Relaxed structures: 4H SiC(11-20) on P63mc GaN(11-20)

1 cell of SiC(11-20) on 2 of GaN(11-20), with [1-100] along [1-100]; the film is strained by +3.5% and +3.0% in the plane and −1.0% along its normal. The learned potential PET-MAD placed the film on the substrate, for up to three pairs of terminations. DFT then relaxed up to 6 Å on each side of the interface, with the rest of the substrate held and the rest of the film rigid, and the same atoms of each slab alone.

The interface (48 C, 48 Ga, 48 N and 48 Si atoms), relaxed in r2SCAN+rVV10:
192
Lattice="0 5.512 0 -10.3655 0 0 0 0 50.4" pbc="T T F"
N -7.115 0.934 7.308
N -1.933 0.934 7.308
N -9.708 4.575 7.308
N -4.525 4.575 7.308
Ga -5.309 0.725 7.536
Ga -0.126 0.725 7.536
Ga -7.901 4.783 7.534
Ga -2.718 4.783 7.534
N -9.723 1.835 8.895
N -4.54 1.835 8.895
Ga -7.774 1.857 8.857
Ga -2.591 1.857 8.857
N -7.133 3.675 8.895
Ga -5.184 3.653 8.856
N -1.95 3.675 8.895
Ga -0.002 3.653 8.856
N -7.143 0.927 10.484
Ga -5.188 0.911 10.512
N -1.96 0.927 10.484
Ga -0.005 0.911 10.512
N -9.734 4.583 10.484
Ga -7.779 4.6 10.512
N -4.551 4.583 10.484
Ga -2.597 4.6 10.512
N -9.727 1.837 12.079
Ga -7.774 1.837 12.079
N -4.544 1.837 12.079
Ga -2.592 1.837 12.079
N -7.135 3.675 12.079
Ga -5.183 3.675 12.079
N -1.953 3.675 12.079
Ga 0 3.675 12.079
N -7.135 0.919 13.67
Ga -5.183 0.919 13.67
N -1.953 0.919 13.67
Ga 0 0.919 13.67
N -9.727 4.593 13.67
Ga -7.774 4.593 13.67
N -4.544 4.593 13.67
Ga -2.592 4.593 13.67
N -9.727 1.837 15.261
Ga -7.774 1.837 15.261
N -4.544 1.837 15.261
Ga -2.592 1.837 15.261
N -7.135 3.675 15.261
Ga -5.183 3.675 15.261
N -1.953 3.675 15.261
Ga 0 3.675 15.261
N -7.135 0.919 16.852
Ga -5.183 0.919 16.852
N -1.953 0.919 16.852
Ga 0 0.919 16.852
N -9.727 4.593 16.852
Ga -7.774 4.593 16.852
N -4.544 4.593 16.852
Ga -2.592 4.593 16.852
N -9.727 1.837 18.444
Ga -7.774 1.837 18.444
N -4.544 1.837 18.444
Ga -2.592 1.837 18.444
N -7.135 3.675 18.444
Ga -5.183 3.675 18.444
N -1.953 3.675 18.444
Ga 0 3.675 18.444
N -7.135 0.945 20.039
Ga -5.182 0.934 20.039
N -1.951 0.901 20.026
Ga -0.001 0.899 20.033
N -9.728 4.575 20.033
Ga -7.776 4.62 20.017
N -4.54 4.613 20.011
Ga -2.592 4.58 20.036
N -9.725 1.781 21.648
Ga -2.591 1.8 21.626
Ga -7.777 1.902 21.608
N -4.542 1.875 21.624
N -1.948 3.63 21.614
Ga -0.006 3.614 21.602
N -7.133 3.735 21.613
Ga -5.181 3.708 21.591
N -4.49 4.69 23.108
N -1.945 0.849 23.19
Ga -0.005 0.801 23.221
N -7.125 1.03 23.197
Ga -5.173 1.001 23.239
N -9.746 4.469 23.204
Ga -2.549 4.52 23.223
Ga -7.816 4.712 23.156
Ga -5.152 3.949 24.693
N -7.102 3.977 24.725
Ga -7.704 1.877 24.816
N -4.532 1.895 24.827
Ga -10.31 3.476 24.822
N -1.924 3.511 24.827
N -9.691 1.55 24.897
Ga -2.558 1.625 24.864
C -1.782 0.505 26.384
Si -10.211 0.573 26.373
Si -7.638 4.026 26.428
Si -2.467 4.231 26.381
C -9.523 4.293 26.43
Si -5.041 2.256 26.503
C -4.348 4.061 26.489
C -6.939 2.249 26.588
C -4.343 1.328 27.944
Si -2.41 1.398 27.919
C -9.555 1.452 27.909
C -1.769 3.236 27.875
Si -10.198 3.285 27.913
C -6.957 5.047 27.894
Si -5.021 5.042 27.92
Si -7.626 1.333 27.991
Si -10.205 0.481 29.44
C -1.775 0.451 29.446
Si -7.607 4.124 29.449
Si -2.428 4.138 29.436
C -6.959 2.304 29.487
Si -5.014 2.299 29.467
C -4.366 4.124 29.456
C -9.544 4.168 29.457
C -9.542 1.39 30.974
Si -7.606 1.389 30.995
C -4.357 1.37 30.983
Si -2.421 1.373 30.976
Si -10.196 3.215 30.976
C -1.774 3.198 30.966
C -6.96 5.079 30.968
Si -5.015 5.061 30.978
Si -10.199 0.446 32.504
C -1.777 0.434 32.504
C -6.96 2.331 32.504
Si -5.017 2.32 32.504
C -9.543 4.138 32.504
C -4.361 4.14 32.504
Si -2.425 4.128 32.504
Si -7.607 4.152 32.504
C -9.543 1.383 34.026
Si -7.607 1.396 34.026
C -4.361 1.384 34.026
Si -2.425 1.372 34.026
Si -10.199 3.202 34.026
C -1.777 3.19 34.026
C -6.96 5.087 34.026
Si -5.017 5.076 34.026
Si -10.199 0.446 35.548
C -1.777 0.434 35.548
C -6.96 2.331 35.549
Si -5.017 2.32 35.548
C -9.543 4.138 35.549
C -4.361 4.14 35.548
Si -2.425 4.128 35.548
Si -7.607 4.152 35.548
C -9.543 1.383 37.071
Si -7.607 1.396 37.071
C -4.361 1.384 37.071
Si -2.425 1.372 37.07
Si -10.199 3.202 37.071
C -1.777 3.19 37.071
C -6.96 5.087 37.071
Si -5.017 5.076 37.07
Si -10.195 0.445 38.597
C -1.773 0.431 38.595
C -6.957 2.333 38.595
Si -5.013 2.319 38.599
C -9.54 4.138 38.595
C -4.358 4.14 38.597
Si -2.421 4.124 38.59
Si -7.603 4.153 38.592
C -9.546 1.373 40.127
Si -7.604 1.396 40.104
C -4.363 1.397 40.129
Si -2.42 1.376 40.1
Si -10.2 3.198 40.099
C -1.779 3.201 40.106
C -6.96 5.085 40.108
Si -5.017 5.085 40.099
Si -10.187 0.429 41.705
C -1.745 0.399 41.672
Si -5.008 2.343 41.704
C -6.934 2.374 41.672
C -4.335 4.128 41.676
Si -2.412 4.126 41.673
C -9.516 4.155 41.673
Si -7.594 4.156 41.677
Si -7.726 1.232 42.898
Si -2.539 1.542 42.9
Si -10.297 2.966 42.866
Si -5.115 5.319 42.872
C -1.686 3.1 43.02
C -6.869 5.185 43.025
C -9.476 1.411 43.116
C -4.288 1.358 43.115

The strained slab of 4H SiC(11-20) alone (48 C and 48 Si atoms), relaxed in r2SCAN+rVV10:
96
Lattice="0 5.512 0 -10.3655 0 0 0 0 30.24" pbc="T T F"
C -4.287 4.12 6.769
C -9.47 4.155 6.77
C -1.675 0.331 6.876
C -6.856 2.432 6.876
Si -10.285 0.213 7.018
Si -5.101 2.55 7.017
Si -7.715 3.997 6.971
Si -2.533 4.279 6.968
C -9.514 1.394 8.234
Si -7.59 1.399 8.226
C -4.331 1.369 8.236
Si -2.406 1.365 8.226
Si -10.185 3.188 8.186
C -1.748 3.151 8.225
C -6.929 5.126 8.226
Si -5.001 5.087 8.185
Si -10.204 0.439 9.794
C -1.783 0.443 9.8
C -6.967 2.321 9.801
Si -5.021 2.325 9.795
C -9.555 4.123 9.777
Si -7.616 4.143 9.79
Si -2.432 4.134 9.791
C -4.371 4.152 9.777
C -9.547 1.381 11.31
Si -7.611 1.396 11.312
C -4.364 1.382 11.31
Si -2.428 1.366 11.312
Si -10.2 3.204 11.303
C -1.78 3.187 11.306
C -6.962 5.087 11.305
Si -5.016 5.071 11.303
Si -10.203 0.444 12.836
C -1.781 0.432 12.836
C -6.965 2.329 12.836
Si -5.021 2.318 12.836
C -9.548 4.136 12.836
Si -7.611 4.15 12.836
C -4.366 4.138 12.836
Si -2.429 4.126 12.836
C -9.548 1.38 14.359
Si -7.611 1.394 14.358
C -4.366 1.382 14.358
Si -2.429 1.37 14.358
Si -10.203 3.2 14.358
C -1.781 3.188 14.358
C -6.965 5.085 14.358
Si -5.021 5.074 14.358
Si -10.203 0.444 15.88
C -1.781 0.432 15.88
C -6.965 2.329 15.881
Si -5.021 2.318 15.88
C -9.548 4.136 15.881
Si -7.611 4.15 15.88
C -4.366 4.138 15.88
Si -2.429 4.126 15.88
C -9.548 1.38 17.403
Si -7.611 1.394 17.402
C -4.366 1.382 17.403
Si -2.429 1.37 17.402
Si -10.203 3.2 17.402
C -1.781 3.188 17.402
C -6.965 5.085 17.403
Si -5.021 5.074 17.402
Si -10.199 0.443 18.929
C -1.777 0.429 18.927
C -6.961 2.331 18.927
Si -5.018 2.317 18.931
C -9.544 4.136 18.927
C -4.362 4.138 18.929
Si -2.426 4.122 18.922
Si -7.608 4.151 18.924
Si -7.608 1.394 20.436
Si -2.425 1.374 20.432
Si -10.205 3.196 20.431
C -1.783 3.199 20.438
C -6.964 5.083 20.44
Si -5.022 5.082 20.431
C -9.55 1.37 20.459
C -4.367 1.395 20.461
Si -10.192 0.426 22.037
C -1.75 0.397 22.004
Si -5.012 2.341 22.036
C -6.938 2.372 22.004
C -4.339 4.126 22.008
Si -2.416 4.124 22.005
C -9.52 4.153 22.005
Si -7.598 4.154 22.009
Si -7.73 1.23 23.23
Si -2.544 1.54 23.232
Si -10.301 2.964 23.198
Si -5.119 5.317 23.204
C -9.48 1.409 23.448
C -4.292 1.356 23.447
C -1.69 3.098 23.352
C -6.873 5.183 23.357
